Relaxed structures: Pm-3m Ti3AlC(111) on Pm-3m Ti3InN(111)

1 cell of Ti3AlC(111) on 1 of Ti3InN(111), with [01-1] along [10-1]; the film is strained by +0.4% and +0.4% in the plane and −0.2% along its normal. The learned potential PET-MAD placed the film on the substrate, for up to three pairs of terminations. DFT then relaxed up to 6 Å on each side of the interface, with the rest of the substrate held and the rest of the film rigid, and the same atoms of each slab alone.

The interface (5 Al, 5 C, 5 In, 5 N and 30 Ti atoms), relaxed in r2SCAN+rVV10:
50
Lattice="5.9093 0 0 -2.9547 5.1177 0 0 0 35.84" pbc="T T F"
N 0.002 0.005 6.685
Ti 1.501 0.871 7.467
Ti 4.408 0.872 7.463
Ti 2.956 3.39 7.461
In 0.003 3.419 7.57
N 2.956 1.711 8.746
In 0.004 0.008 10.002
Ti 2.959 0.003 9.962
Ti -1.474 2.563 9.956
Ti 1.478 2.565 9.966
N 0 3.414 11.158
Ti 0 1.706 12.366
In 2.955 1.706 12.366
Ti -1.477 4.265 12.366
Ti 1.477 4.265 12.366
N 2.953 5.116 13.565
Ti 1.463 0.845 14.773
Ti 4.438 0.844 14.773
In -0.004 3.409 14.799
Ti 2.95 3.42 14.773
N 2.95 1.702 15.941
Ti 2.949 0.039 17.208
Ti 1.509 2.533 17.21
Ti 4.389 2.532 17.208
In 2.95 5.113 17.214
C -0.007 3.408 18.346
Ti -0.006 1.738 19.627
Al 2.948 1.702 19.588
Ti -1.452 4.242 19.629
Ti 1.439 4.242 19.627
C 2.948 5.114 20.774
Ti 1.466 0.847 21.985
Ti 4.428 0.848 21.983
Al -0.007 3.408 22.006
Ti 2.948 3.412 21.985
C 2.948 1.702 23.182
Ti 1.471 2.556 24.387
Ti 4.424 2.555 24.387
Ti -0.006 5.115 24.388
Al 2.948 5.115 24.387
C -0.008 3.408 25.567
Ti -0.009 1.706 26.754
Al 2.945 1.708 26.78
Ti -1.481 4.262 26.753
Ti 1.467 4.261 26.752
C 2.946 5.114 27.959
Ti 1.496 0.871 29.065
Ti 4.397 0.865 29.068
Ti 2.946 3.381 29.069
Al -0.007 3.413 29.231

The strained slab of Pm-3m Ti3AlC(111) alone (5 Al, 5 C and 15 Ti atoms), relaxed in r2SCAN+rVV10:
25
Lattice="5.9093 0 0 -2.9547 5.1177 0 0 0 24" pbc="T T F"
C -0.007 3.406 6.693
Ti -0.006 1.709 7.63
Ti -1.475 4.254 7.63
Ti 1.463 4.253 7.63
Al 2.948 1.7 7.759
C 2.948 5.112 8.833
Ti 1.454 0.838 10.094
Ti 4.441 0.838 10.094
Al -0.007 3.406 10.073
Ti 2.948 3.425 10.094
C 2.947 1.7 11.271
Ti 1.471 2.553 12.484
Ti 4.425 2.553 12.483
Ti -0.005 5.112 12.484
Al 2.949 5.112 12.484
C -0.007 3.405 13.663
Ti -0.008 1.704 14.85
Ti -1.48 4.259 14.849
Ti 1.468 4.258 14.848
Al 2.946 1.706 14.876
C 2.947 5.112 16.055
Ti 1.497 0.868 17.161
Ti 4.398 0.862 17.164
Ti 2.946 3.379 17.166
Al -0.007 3.411 17.328

The interface (5 Al, 5 C, 5 In, 5 N and 30 Ti atoms), relaxed in r2SCAN+rVV10:
50
Lattice="5.9093 0 0 -2.9547 5.1177 0 0 0 35.84" pbc="T T F"
In 2.972 1.718 6.899
Ti 0.015 1.659 7.32
Ti -1.512 4.305 7.329
Ti 1.537 4.296 7.312
N -0.004 0.007 8.532
Ti 1.508 0.877 9.622
Ti 4.402 0.878 9.63
Ti 2.96 3.38 9.626
In 0.006 3.42 9.686
N 2.955 1.707 10.871
In 0 0 12.044
Ti 2.955 0 12.044
Ti -1.477 2.559 12.044
Ti 1.477 2.559 12.044
N 0.012 3.402 13.258
Ti -0.017 1.695 14.466
In 2.94 1.707 14.485
Ti -1.485 4.261 14.451
Ti 1.472 4.272 14.468
N 2.954 5.109 15.68
Ti 4.447 0.833 16.934
In 0.079 3.356 16.858
Ti 1.428 0.777 16.979
Ti 2.985 3.476 16.979
N 2.923 1.713 18.029
C -1.556 4.299 18.227
Ti 2.897 0.039 19.339
Ti 4.359 2.572 19.339
Al 5.833 0.033 19.427
Ti 1.486 2.542 19.383
C 2.928 1.71 20.651
Ti 1.439 0.858 21.797
Ti 4.41 0.854 21.782
Al -0.042 3.425 21.762
Ti 2.921 3.425 21.797
C 5.866 0.013 23.002
Ti -0.046 1.721 24.201
Al 2.909 1.721 24.201
Ti -1.525 4.281 24.2
Ti 1.431 4.279 24.202
C -0.047 3.427 25.381
Ti 2.91 0.012 26.567
Al 5.866 0.02 26.593
Ti 1.428 2.576 26.565
Ti 4.388 2.578 26.568
C 2.907 1.722 27.772
Ti 1.406 0.857 28.883
Ti 4.416 0.857 28.878
Ti 2.907 3.459 28.882
Al -0.043 3.43 29.045

The interface (5 Al, 5 C, 5 In, 5 N and 30 Ti atoms), relaxed in r2SCAN+rVV10:
50
Lattice="5.9093 0 0 -2.9547 5.1177 0 0 0 36" pbc="T T F"
In 2.972 1.718 6.576
Ti 0.015 1.659 6.997
Ti -1.512 4.305 7.006
Ti 1.537 4.296 6.989
N -0.004 0.007 8.209
Ti 1.508 0.877 9.299
Ti 4.402 0.878 9.307
Ti 2.96 3.38 9.303
In 0.006 3.42 9.363
N 2.955 1.707 10.548
In 0 0 11.721
Ti 2.955 0 11.721
Ti -1.477 2.559 11.721
Ti 1.477 2.559 11.721
N -0.005 3.41 12.919
Ti -0.006 1.713 14.14
In 2.948 1.701 14.14
Ti -1.474 4.254 14.142
Ti 1.461 4.253 14.139
N 2.941 5.111 15.298
In -0.014 3.402 16.549
Ti 1.427 0.822 16.564
Ti 4.452 0.822 16.566
Ti 2.94 3.443 16.565
N 2.936 1.694 17.663
Ti 2.937 0.036 18.937
Ti 1.501 2.521 18.939
Ti 4.371 2.52 18.937
Al 2.937 5.105 18.913
C -0.02 3.398 20.058
Ti -0.019 1.702 21.285
Al 2.935 1.692 21.312
Ti -1.489 4.246 21.285
Ti 1.45 4.245 21.285
C 2.935 5.104 22.479
Ti 1.457 0.84 23.683
Ti 4.413 0.84 23.684
Al -0.019 3.399 23.684
Ti 2.936 3.399 23.685
C 2.934 1.693 24.869
Ti 1.457 2.549 26.064
Ti 4.415 2.548 26.061
Ti -0.019 5.103 26.064
Al 2.933 5.106 26.06
C -0.019 3.398 27.293
Al 2.936 1.696 28.364
Ti -0.02 1.663 28.509
Ti -1.522 4.266 28.51
Ti 1.482 4.267 28.511
C 2.936 5.105 29.492

The strained slab of Pm-3m Ti3AlC(111) alone (5 Al, 5 C and 15 Ti atoms), relaxed in r2SCAN+rVV10:
25
Lattice="5.9093 0 0 -2.9547 5.1177 0 0 0 24" pbc="T T F"
Al 2.938 5.096 6.615
Ti 1.474 2.53 6.799
Ti 4.405 2.531 6.795
Ti -0.016 5.107 6.795
C -0.016 3.39 7.912
Ti -0.014 1.68 9.112
Al 2.939 1.683 9.1
Ti -1.497 4.245 9.11
Ti 1.466 4.244 9.112
C 2.938 5.096 10.32
Ti 1.461 0.831 11.517
Ti 4.417 0.831 11.518
Al -0.015 3.39 11.519
Ti 2.94 3.39 11.519
C 2.938 1.684 12.703
Ti 1.461 2.54 13.898
Ti 4.419 2.539 13.895
Ti -0.015 5.094 13.898
Al 2.937 5.098 13.895
C -0.015 3.39 15.127
Al 2.94 1.687 16.199
Ti -0.016 1.655 16.344
Ti -1.518 4.257 16.344
Ti 1.486 4.258 16.345
C 2.94 5.096 17.326
